Relaxed point defects in ZnBe3Se4 (P-43m)

Each is one defect in a periodic cell, named by the atoms that it adds and removes. Nearby atoms may have rearranged, and its site needn't be the most stable one. Unless it was free, the lattice is the bulk crystal's, which may come from another functional.

Si in place of one Se atom (Be24Se31SiZn8, charge +2, atomic moments summing to 1 μB), relaxed in r2SCAN:
64
Lattice="10.5863 0 0 0 10.5863 0 0 0 10.5863" pbc="T T T"
Be 7.912 2.658 0.019
Be 2.652 7.919 0.014
Se 6.669 1.385 1.383
Se 3.879 3.886 1.388
Se 9.174 3.936 1.372
Se 1.376 6.679 1.38
Se 6.663 6.675 1.384
Se 3.93 9.179 1.37
Se 9.21 9.218 1.43
Si 1.681 1.664 1.665
Be 5.32 2.645 2.64
Be 2.632 5.331 2.638
Be 7.912 0.022 2.656
Be 7.914 5.31 2.654
Be 0.002 7.911 2.659
Be 5.294 7.918 2.658
Be 2.746 10.399 2.747
Be 10.389 2.767 2.763
Se 3.88 1.392 3.882
Se 9.175 1.375 3.931
Se 1.397 3.878 3.875
Se 6.675 3.902 3.9
Se 3.901 6.667 3.909
Se 9.188 6.675 3.906
Se 1.374 9.169 3.923
Se 6.683 9.189 3.892
Be 2.631 2.641 5.327
Be 7.913 2.656 5.307
Zn 5.303 5.291 5.288
Zn 10.546 5.301 5.298
Be 2.658 7.916 5.31
Be 7.937 7.94 5.308
Zn 5.32 10.536 5.302
Zn 0 10.579 5.299
Se 1.375 1.383 6.676
Se 6.661 1.389 6.673
Se 3.9 3.911 6.663
Se 9.187 3.908 6.672
Se 1.377 6.665 6.662
Se 6.674 6.679 6.674
Se 3.9 9.199 6.675
Se 9.202 9.206 6.684
Be 2.652 0.018 7.915
Be 0.003 2.663 7.909
Be 5.293 2.663 7.917
Be 2.658 5.312 7.913
Be 7.936 5.312 7.936
Be 5.296 7.935 7.933
Be 10.575 7.929 7.926
Be 7.931 10.573 7.931
Se 3.931 1.373 9.176
Se 9.21 1.433 9.213
Se 1.375 3.925 9.167
Se 6.685 3.895 9.186
Se 3.9 6.678 9.197
Se 9.201 6.686 9.203
Se 1.435 9.196 9.192
Se 6.686 9.196 9.192
Be 2.747 2.749 10.397
Zn 10.431 10.406 10.401
Zn 5.32 5.305 10.532
Zn 0.001 5.303 10.576
Be 7.931 7.936 10.57
Zn 5.313 10.579 10.576

Si in place of one Se atom (Be24Se31SiZn8, charge +4), loosely relaxed in r2SCAN:
64
Lattice="10.5863 0 0 0 10.5863 0 0 0 10.5863" pbc="T T T"
Se 9.142 3.946 1.336
Se 3.925 9.169 1.337
Se 6.689 1.36 1.357
Se 3.866 3.862 1.37
Se 1.353 6.696 1.36
Se 6.654 6.674 1.379
Se 9.194 9.205 1.405
Si 2.291 2.214 2.227
Be 5.434 2.622 2.619
Be 7.886 5.305 2.627
Be 2.61 5.431 2.614
Be 5.27 7.899 2.628
Be 10.567 7.922 2.626
Be 7.91 10.581 2.625
Be 10.086 2.95 2.947
Be 2.9 10.192 2.895
Se 1.373 3.815 3.814
Se 6.677 9.158 3.849
Se 9.141 1.34 3.944
Se 3.881 1.372 3.876
Se 6.67 3.902 3.896
Se 3.89 6.662 3.901
Se 9.174 6.67 3.864
Se 1.347 9.162 3.918
Be 7.884 2.632 5.301
Zn 5.291 5.289 5.284
Be 2.63 7.902 5.292
Be 7.922 7.924 5.295
Zn 10.576 10.564 5.319
Be 2.612 2.618 5.431
Zn 10.393 5.435 5.432
Zn 5.46 10.377 5.434
Se 1.353 1.363 6.692
Se 6.655 1.383 6.671
Se 3.892 3.905 6.66
Se 9.175 3.866 6.666
Se 1.378 6.661 6.659
Se 6.662 6.667 6.665
Se 3.864 9.178 6.665
Se 9.182 9.19 6.668
Be 5.273 2.632 7.895
Be 10.566 2.627 7.918
Be 2.633 5.297 7.899
Be 7.923 5.296 7.92
Be 5.279 7.924 7.92
Be 10.556 7.927 7.924
Be 2.625 10.579 7.912
Be 7.929 10.567 7.933
Se 3.927 1.338 9.16
Se 9.195 1.406 9.202
Se 1.343 3.925 9.154
Se 6.677 3.853 9.158
Se 3.866 6.67 9.178
Se 9.183 6.669 9.186
Se 1.421 9.176 9.174
Se 6.677 9.174 9.174
Be 2.91 2.91 10.166
Zn 5.462 5.437 10.374
Zn 10.387 10.356 10.353
Be 7.91 2.628 10.578
Zn 10.577 5.323 10.562
Be 2.625 7.918 10.578
Be 7.931 7.935 10.565
Zn 5.336 10.562 10.557

Si in place of one Se atom (Be24Se31SiZn8, charge +3, atomic moments summing to 0.5 μB), relaxed in r2SCAN:
64
Lattice="10.5863 0 0 0 10.5863 0 0 0 10.5863" pbc="T T T"
Be 7.937 2.643 0.035
Be 2.628 7.911 0.013
Se 3.973 9.131 1.331
Se 6.67 1.376 1.38
Se 3.702 3.757 1.41
Se 9.224 3.903 1.387
Se 6.667 6.632 1.394
Se 1.353 6.689 1.382
Se 9.179 9.206 1.408
Si 2.077 1.916 2.014
Be 7.935 0.03 2.647
Be 5.343 2.61 2.633
Be 7.937 5.269 2.648
Be 5.305 7.888 2.644
Be 10.556 7.919 2.639
Be 2.553 5.392 2.705
Be 10.496 2.811 2.812
Be 2.855 10.24 2.763
Se 3.77 1.411 3.852
Se 9.218 1.388 3.903
Se 6.656 3.887 3.879
Se 3.905 6.669 3.903
Se 9.161 6.688 3.894
Se 1.361 9.176 3.894
Se 6.679 9.191 3.863
Se 1.356 4.008 4.017
Be 7.931 2.651 5.266
Zn 5.301 5.285 5.279
Be 2.636 7.91 5.293
Be 7.922 7.942 5.303
Zn 10.578 10.58 5.296
Be 2.567 2.709 5.408
Zn 10.462 5.383 5.382
Zn 5.375 10.447 5.365
Se 6.666 1.391 6.629
Se 1.351 1.382 6.687
Se 3.91 3.916 6.677
Se 9.154 3.898 6.684
Se 1.363 6.697 6.68
Se 6.656 6.675 6.67
Se 3.867 9.188 6.665
Se 9.195 9.206 6.67
Be 2.623 0.006 7.9
Be 5.307 2.642 7.884
Be 10.546 2.637 7.904
Be 2.637 5.319 7.893
Be 7.915 5.306 7.937
Be 5.279 7.926 7.927
Be 10.566 7.947 7.94
Be 7.923 10.572 7.918
Se 3.956 1.332 9.13
Se 1.338 3.928 9.139
Se 9.183 1.409 9.208
Se 6.679 3.857 9.195
Se 3.866 6.665 9.2
Se 9.192 6.674 9.196
Se 1.429 9.2 9.2
Se 6.681 9.175 9.172
Be 2.897 2.87 10.134
Zn 5.395 5.377 10.442
Zn 10.391 10.377 10.38
Zn 10.571 5.311 10.583
Be 7.923 7.919 10.569
Zn 5.345 10.566 10.565

Si in place of one Se atom (Be48Se63SiZn16, charge -2), relaxed in r2SCAN:
128
Lattice="10.5863 10.5863 0 10.5863 0 -10.5863 0 10.5863 -10.5863" pbc="T T T"
Be 13.186 13.186 -21.113
Be 18.534 18.533 -21.15
Zn 10.725 10.724 -21.04
Se 14.521 14.52 -19.784
Se 17.265 17.263 -19.788
Se 19.783 19.781 -19.816
Si 12.019 12.02 -19.746
Be 13.173 10.636 -18.581
Be 10.639 13.175 -18.58
Be 10.572 7.967 -18.535
Be 7.968 10.57 -18.535
Be 15.854 13.239 -18.519
Be 13.24 15.852 -18.518
Be 18.519 15.882 -18.518
Be 15.885 18.518 -18.518
Se 11.978 9.17 -17.261
Se 9.17 11.979 -17.262
Se 14.505 11.979 -17.253
Se 17.272 14.49 -17.263
Se 14.491 17.272 -17.264
Se 19.779 17.266 -17.268
Se 17.267 19.778 -17.266
Se 11.98 14.507 -17.25
Be 7.94 7.939 -15.873
Be 13.206 7.938 -15.886
Zn 10.587 10.588 -15.937
Zn 15.872 10.607 -15.892
Be 7.939 13.205 -15.886
Be 13.24 13.239 -15.901
Be 18.521 13.237 -15.866
Zn 10.604 15.873 -15.893
Zn 15.88 15.879 -15.884
Zn 21.164 15.88 -15.884
Be 13.239 18.52 -15.866
Zn 15.881 21.164 -15.884
Se 11.965 6.676 -14.496
Se 9.208 9.206 -14.5
Se 14.494 9.199 -14.504
Se 6.677 11.964 -14.495
Se 11.965 11.964 -14.509
Se 17.266 11.966 -14.492
Se 9.2 14.493 -14.505
Se 14.498 14.496 -14.489
Se 19.788 14.492 -14.493
Se 11.968 17.262 -14.494
Se 17.266 17.263 -14.49
Se 14.494 19.786 -14.493
Be 13.227 10.584 -13.25
Be 10.586 13.226 -13.25
Be 10.577 2.634 -13.2
Be 7.942 5.289 -13.229
Be 13.207 5.282 -13.236
Be 5.292 7.94 -13.229
Be 10.575 7.932 -13.237
Be 15.872 7.939 -13.236
Be 2.636 10.574 -13.2
Be 7.934 10.572 -13.237
Be 18.535 10.602 -13.224
Be 5.284 13.206 -13.236
Be 15.888 13.237 -13.238
Be 7.941 15.869 -13.236
Be 13.239 15.884 -13.238
Be 10.605 18.533 -13.226
Se 11.984 3.911 -11.999
Se 9.203 6.674 -11.968
Se 14.489 6.676 -11.981
Se 6.675 9.202 -11.967
Se 11.974 9.192 -11.977
Se 17.264 9.189 -11.981
Se 19.779 11.942 -11.98
Se 3.911 11.984 -12
Se 9.193 11.973 -11.978
Se 14.488 11.97 -11.981
Se 6.676 14.489 -11.979
Se 11.972 14.487 -11.979
Se 17.269 14.486 -11.974
Se 9.19 17.263 -11.981
Se 14.487 17.268 -11.976
Se 11.944 19.777 -11.98
Be 7.972 2.633 -10.593
Zn 10.59 5.242 -10.592
Zn 15.879 5.293 -10.584
Be 7.933 7.932 -10.592
Be 13.228 7.922 -10.582
Be 2.635 7.971 -10.593
Zn 5.242 10.59 -10.592
Zn 10.582 10.581 -10.599
Zn 15.885 10.583 -10.597
Be 7.923 13.227 -10.582
Be 13.233 13.231 -10.59
Zn 10.583 15.884 -10.598
Zn 15.882 15.881 -10.603
Se 9.181 3.913 -9.197
Se 6.676 6.674 -9.206
Se 11.967 6.662 -9.206
Se 3.914 9.18 -9.197
Se 9.199 9.197 -9.203
Se 14.495 9.196 -9.205
Se 6.664 11.965 -9.207
Se 11.968 11.966 -9.204
Se 17.266 11.963 -9.205
Se 9.197 14.493 -9.205
Se 14.494 14.492 -9.208
Se 11.964 17.264 -9.206
Be 7.94 5.28 -7.968
Be 5.282 7.939 -7.968
Be 10.586 7.921 -7.945
Be 7.923 10.584 -7.944
Be 13.233 10.576 -7.939
Be 10.579 13.232 -7.939
Be 15.888 13.224 -7.947
Be 13.226 15.885 -7.948
Se 6.676 3.9 -6.685
Se 3.9 6.675 -6.686
Se 9.194 6.673 -6.683
Se 6.673 9.194 -6.682
Se 11.972 9.191 -6.682
Se 9.191 11.971 -6.683
Se 14.489 11.968 -6.683
Se 11.97 14.488 -6.682
Be 2.641 2.639 -5.281
Zn 5.289 5.289 -5.31
Be 7.939 7.939 -5.299
Zn 10.584 10.583 -5.295
Se 3.908 3.907 -3.918
Se 6.674 6.672 -3.914
Se 9.196 9.195 -3.914
Se 11.967 11.964 -3.906

Si in place of one Se atom (Be48Se63SiZn16, atomic moments summing to 1 μB), loosely relaxed in r2SCAN:
128
Lattice="10.5863 10.5863 0 10.5863 0 -10.5863 0 10.5863 -10.5863" pbc="T T T"
Se 14.478 14.476 -19.782
Se 17.263 17.264 -19.785
Se 19.8 19.805 -19.775
Si 11.921 12.047 -19.684
Se 11.981 9.204 -17.286
Se 14.471 11.969 -17.289
Se 11.961 14.511 -17.253
Se 17.268 14.483 -17.272
Se 14.492 17.265 -17.266
Se 19.789 17.265 -17.268
Se 17.27 19.781 -17.269
Se 9.162 11.994 -17.241
Be 7.945 7.94 -15.875
Be 13.23 7.946 -15.872
Zn 10.584 10.598 -15.909
Zn 15.873 10.595 -15.891
Be 13.215 13.238 -15.881
Be 18.526 13.232 -15.872
Zn 15.882 15.875 -15.89
Be 13.233 18.525 -15.875
Se 11.969 6.677 -14.494
Se 9.209 9.207 -14.503
Se 14.493 9.21 -14.495
Se 6.674 11.97 -14.491
Se 11.961 11.973 -14.496
Se 17.265 11.969 -14.491
Se 9.195 14.511 -14.484
Se 14.493 14.492 -14.501
Se 19.793 14.49 -14.492
Se 11.97 17.272 -14.486
Se 17.267 17.259 -14.499
Se 14.501 19.782 -14.5
Be 7.944 5.291 -13.232
Be 13.231 5.297 -13.227
Be 10.585 7.941 -13.233
Be 15.876 7.947 -13.226
Be 7.945 10.586 -13.235
Be 13.227 10.592 -13.233
Be 18.534 10.591 -13.217
Be 10.581 13.239 -13.232
Be 15.877 13.233 -13.234
Be 13.233 15.876 -13.235
Be 10.587 18.531 -13.226
Be 15.886 18.52 -13.236
Be 13.239 21.164 -13.244
Se 11.977 3.889 -11.965
Se 9.204 6.678 -11.973
Se 14.49 6.681 -11.964
Se 6.692 9.191 -11.982
Se 11.975 9.198 -11.974
Se 17.273 9.2 -11.97
Se 3.932 11.955 -11.997
Se 9.198 11.976 -11.97
Se 14.489 11.976 -11.97
Se 6.679 14.493 -11.967
Se 11.974 14.492 -11.973
Se 17.269 14.487 -11.98
Se 9.199 17.276 -11.964
Se 14.498 17.256 -11.98
Se 11.994 19.779 -11.975
Se 19.804 11.976 -11.943
Be 7.937 2.658 -10.567
Zn 10.584 5.283 -10.585
Be 7.944 7.938 -10.581
Be 13.227 7.94 -10.576
Be 18.531 7.95 -10.582
Zn 0.063 10.589 -10.565
Zn 5.308 10.578 -10.594
Zn 10.586 10.587 -10.592
Zn 15.88 10.587 -10.592
Be 2.716 13.22 -10.648
Be 7.939 13.233 -10.579
Be 13.231 13.235 -10.58
Zn 10.585 15.879 -10.59
Zn 15.883 15.873 -10.591
Be 13.243 18.509 -10.589
Se 9.15 3.957 -9.193
Se 6.672 6.682 -9.201
Se 11.962 6.678 -9.197
Se 3.945 9.163 -9.22
Se 9.201 9.206 -9.199
Se 14.492 9.205 -9.199
Se 6.678 11.969 -9.2
Se 11.968 11.973 -9.198
Se 17.256 11.974 -9.198
Se 9.2 14.497 -9.199
Se 14.492 14.498 -9.198
Se 11.97 17.262 -9.203
Be 2.704 10.519 -7.992
Be 7.937 0.017 -7.925
Be 5.29 2.651 -7.933
Be 10.517 2.688 -7.942
Be 2.646 5.295 -7.937
Be 7.917 5.314 -7.929
Be 13.215 5.294 -7.928
Be 0.005 7.941 -7.939
Be 5.305 7.928 -7.936
Be 10.579 7.942 -7.932
Be 15.876 7.942 -7.937
Be 7.939 10.586 -7.936
Be 13.231 10.588 -7.936
Be 5.291 13.223 -7.939
Be 10.584 13.233 -7.937
Be 7.94 15.878 -7.936
Se 6.664 3.915 -6.669
Se 3.899 6.686 -6.674
Se 9.188 6.695 -6.665
Se 6.679 9.203 -6.675
Se 11.974 9.198 -6.679
Se 9.197 11.974 -6.676
Se 14.489 11.976 -6.675
Se 11.976 14.489 -6.681
Be 2.644 2.646 -5.285
Be 7.924 2.657 -5.273
Zn 5.284 5.302 -5.29
Zn 10.581 5.31 -5.289
Be 7.936 7.95 -5.276
Zn 10.585 10.587 -5.298
Zn 15.88 10.585 -5.302
Zn 10.588 15.876 -5.299
Se 3.902 3.913 -3.901
Se 6.669 6.686 -3.898
Se 9.204 9.211 -3.897
Se 11.97 11.967 -3.906
Be 5.303 2.649 -2.655
Be 0.002 2.639 -2.638
Be 7.936 5.303 -2.637
Zn 5.288 5.29 0

Si in place of one Se atom (Be48Se63SiZn16, charge -1, atomic moments summing to 0.5 μB), relaxed in r2SCAN:
128
Lattice="10.5863 10.5863 0 10.5863 0 -10.5863 0 10.5863 -10.5863" pbc="T T T"
Zn 15.86 15.863 -21.159
Be 18.553 18.552 -21.158
Se 14.457 14.462 -19.806
Se 17.27 17.268 -19.796
Se 19.837 19.832 -19.8
Si 12.011 12.022 -19.678
Be 13.176 10.562 -18.553
Be 10.591 7.951 -18.521
Be 7.962 10.594 -18.521
Be 10.58 13.201 -18.539
Be 15.843 13.222 -18.531
Be 13.224 15.851 -18.528
Be 18.518 15.876 -18.525
Be 15.883 18.52 -18.525
Se 14.49 11.964 -17.257
Se 17.255 14.484 -17.279
Se 14.489 17.259 -17.278
Se 19.778 17.266 -17.275
Se 17.274 19.779 -17.277
Se 11.977 9.159 -17.238
Se 9.164 11.983 -17.237
Se 11.967 14.502 -17.248
Be 7.941 7.939 -15.875
Be 13.223 7.929 -15.867
Zn 10.586 10.586 -15.912
Zn 15.876 10.594 -15.885
Be 7.929 13.223 -15.866
Be 13.232 13.232 -15.891
Be 18.513 13.234 -15.88
Zn 15.878 15.875 -15.889
Be 13.237 18.514 -15.881
Se 11.965 6.675 -14.491
Se 9.203 9.204 -14.497
Se 14.499 9.199 -14.49
Se 6.673 11.966 -14.49
Se 11.965 11.966 -14.5
Se 17.269 11.967 -14.489
Se 9.197 14.501 -14.489
Se 14.496 14.491 -14.495
Se 19.779 14.498 -14.511
Se 11.971 17.267 -14.489
Se 17.265 17.26 -14.498
Se 14.504 19.776 -14.512
Be 7.94 5.291 -13.233
Be 13.22 5.293 -13.24
Be 5.298 7.936 -13.234
Be 10.577 7.937 -13.232
Be 15.881 7.942 -13.225
Be 7.934 10.576 -13.233
Be 13.229 10.584 -13.241
Be 18.54 10.596 -13.221
Be 5.29 13.221 -13.239
Be 10.584 13.229 -13.24
Be 15.884 13.234 -13.235
Be 21.166 13.242 -13.241
Be 7.938 15.88 -13.224
Be 13.237 15.875 -13.236
Be 10.598 18.534 -13.225
Be 13.248 21.162 -13.245
Se 11.964 3.921 -12.015
Se 9.198 6.676 -11.971
Se 14.491 6.678 -11.972
Se 6.673 9.199 -11.97
Se 11.973 9.195 -11.975
Se 17.276 9.203 -11.969
Se 3.914 11.967 -12.015
Se 9.191 11.973 -11.975
Se 14.49 11.973 -11.976
Se 19.794 11.985 -11.973
Se 6.674 14.492 -11.97
Se 11.974 14.486 -11.976
Se 17.27 14.487 -11.976
Se 9.202 17.274 -11.97
Se 14.495 17.259 -11.98
Se 11.995 19.78 -11.981
Be 7.955 2.657 -10.572
Zn 10.582 5.265 -10.59
Be 2.663 7.94 -10.578
Be 7.933 7.935 -10.588
Be 13.228 7.93 -10.582
Zn 5.256 10.582 -10.591
Zn 10.581 10.582 -10.597
Zn 15.882 10.589 -10.59
Zn 0.13 10.689 -10.586
Be 7.925 13.227 -10.582
Be 13.234 13.231 -10.584
Zn 10.588 15.877 -10.592
Zn 15.886 15.876 -10.595
Se 9.177 3.929 -9.188
Se 6.676 6.677 -9.201
Se 11.964 6.667 -9.206
Se 3.922 9.172 -9.192
Se 9.198 9.199 -9.203
Se 14.495 9.199 -9.204
Se 6.661 11.963 -9.208
Se 11.967 11.965 -9.204
Se 17.267 11.971 -9.2
Se 9.198 14.492 -9.205
Se 14.497 14.493 -9.204
Se 11.972 17.259 -9.201
Be 5.299 2.646 -7.939
Be 2.646 5.293 -7.94
Be 7.932 5.295 -7.95
Be 5.292 7.933 -7.95
Be 10.583 7.929 -7.943
Be 7.925 10.582 -7.945
Be 13.233 10.58 -7.94
Be 10.581 13.23 -7.941
Se 6.676 3.906 -6.677
Se 3.904 6.675 -6.678
Se 9.193 6.684 -6.676
Se 6.678 9.196 -6.677
Se 11.974 9.192 -6.685
Se 9.19 11.972 -6.686
Se 14.491 11.971 -6.683
Se 11.971 14.488 -6.683
Be 2.646 2.645 -5.288
Zn 5.293 5.293 -5.299
Zn 10.589 5.297 -5.295
Be 7.939 7.944 -5.287
Zn 10.585 10.585 -5.306
Zn 15.888 10.581 -5.308
Zn 10.584 15.883 -5.306
Se 3.909 3.91 -3.914
Se 6.677 6.678 -3.904
Se 9.206 9.205 -3.905
Se 11.97 11.967 -3.917
Be 2.542 2.555 -0.058

Si in place of one Se atom (Be48Se63SiZn16, charge +1, atomic moments summing to 0.5 μB), relaxed in r2SCAN:
128
Lattice="10.5863 10.5863 0 10.5863 0 -10.5863 0 10.5863 -10.5863" pbc="T T T"
Se 14.438 14.441 -19.772
Se 17.253 17.258 -19.769
Se 19.8 19.806 -19.723
Si 12.093 12.102 -19.541
Se 11.986 9.195 -17.259
Se 9.177 11.994 -17.253
Se 14.476 11.964 -17.271
Se 11.952 14.486 -17.266
Se 17.253 14.489 -17.266
Se 14.481 17.26 -17.272
Se 19.782 17.266 -17.263
Se 17.259 19.786 -17.259
Be 7.94 7.942 -15.871
Zn 10.583 10.593 -15.892
Be 13.213 13.229 -15.857
Zn 15.873 15.884 -15.879
Se 11.97 6.682 -14.493
Se 9.206 9.204 -14.503
Se 14.495 9.202 -14.478
Se 6.681 11.968 -14.494
Se 11.962 11.968 -14.488
Se 17.26 11.978 -14.487
Se 9.194 14.504 -14.477
Se 14.489 14.491 -14.499
Se 19.786 14.499 -14.498
Se 11.972 17.267 -14.484
Se 17.264 17.26 -14.499
Se 14.502 19.781 -14.504
Be 7.938 5.296 -13.231
Be 5.302 7.935 -13.234
Be 10.587 7.947 -13.234
Be 15.883 7.94 -13.223
Be 7.95 10.585 -13.236
Be 13.226 10.586 -13.223
Be 18.514 10.581 -13.231
Be 10.581 13.234 -13.224
Be 15.867 13.232 -13.223
Be 13.227 15.868 -13.225
Se 11.957 3.928 -11.985
Se 9.193 6.691 -11.986
Se 14.481 6.687 -11.962
Se 6.696 9.19 -11.986
Se 11.967 9.202 -11.969
Se 17.266 9.214 -11.95
Se 3.934 11.955 -11.999
Se 9.196 11.974 -11.972
Se 14.479 11.98 -11.97
Se 19.788 12.034 -11.951
Se 6.679 14.489 -11.958
Se 11.972 14.488 -11.969
Se 17.255 14.499 -11.976
Se 9.205 17.277 -11.955
Se 14.496 17.256 -11.983
Se 12.037 19.791 -11.953
Be 7.902 2.683 -10.551
Zn 5.29 5.293 -10.58
Zn 10.57 5.318 -10.588
Be 2.683 7.901 -10.556
Be 7.944 7.941 -10.579
Be 13.222 7.951 -10.575
Zn 5.322 10.569 -10.597
Zn 10.584 10.59 -10.59
Zn 15.857 10.598 -10.582
Be 7.947 13.227 -10.577
Be 13.226 13.233 -10.57
Zn 10.59 15.866 -10.585
Se 9.142 3.977 -9.207
Se 6.678 6.681 -9.203
Se 11.959 6.684 -9.199
Se 3.973 9.149 -9.213
Se 9.203 9.206 -9.203
Se 14.487 9.207 -9.197
Se 6.681 11.962 -9.2
Se 11.965 11.968 -9.198
Se 17.248 11.977 -9.194
Se 9.203 14.491 -9.196
Se 14.492 14.497 -9.198
Se 11.976 17.251 -9.196
Be 10.468 2.704 -7.985
Be 2.716 10.48 -7.987
Be 7.91 0.037 -7.906
Be 5.282 2.658 -7.927
Be 2.653 5.283 -7.927
Be 7.907 5.321 -7.923
Be 13.191 5.31 -7.927
Be 0.035 7.918 -7.911
Be 5.322 7.915 -7.925
Be 10.576 7.951 -7.934
Be 15.864 7.952 -7.934
Be 7.945 10.579 -7.934
Be 13.226 10.591 -7.936
Be 5.306 13.201 -7.932
Be 10.593 13.231 -7.936
Be 7.948 15.866 -7.934
Se 6.671 3.913 -6.668
Se 3.906 6.681 -6.676
Se 9.186 6.701 -6.672
Se 6.688 9.199 -6.669
Se 11.97 9.2 -6.678
Se 9.193 11.979 -6.682
Se 14.484 11.979 -6.68
Se 11.972 14.492 -6.674
Zn 5.29 0.012 -5.301
Be 2.649 2.652 -5.293
Be 7.926 2.662 -5.274
Zn 0.005 5.296 -5.297
Zn 5.291 5.301 -5.29
Zn 10.558 5.308 -5.29
Be 2.661 7.933 -5.276
Be 7.938 7.948 -5.269
Be 13.225 7.943 -5.293
Zn 5.297 10.572 -5.287
Zn 10.584 10.59 -5.309
Be 7.94 13.23 -5.291
Se 3.911 3.909 -3.904
Se 6.676 6.682 -3.894
Se 9.212 9.219 -3.889
Se 11.971 11.969 -3.915
Be 0.016 2.66 -2.671
Be 5.316 2.655 -2.664
Be 2.659 5.311 -2.663
Be 13.253 10.596 -2.681
Be 7.934 5.3 -2.634
Be 10.58 7.937 -2.643
Be 2.717 2.694 -0.154
Zn 10.445 10.442 -0.15
Zn 5.28 5.288 -0.007
Be 7.926 7.932 -0.006
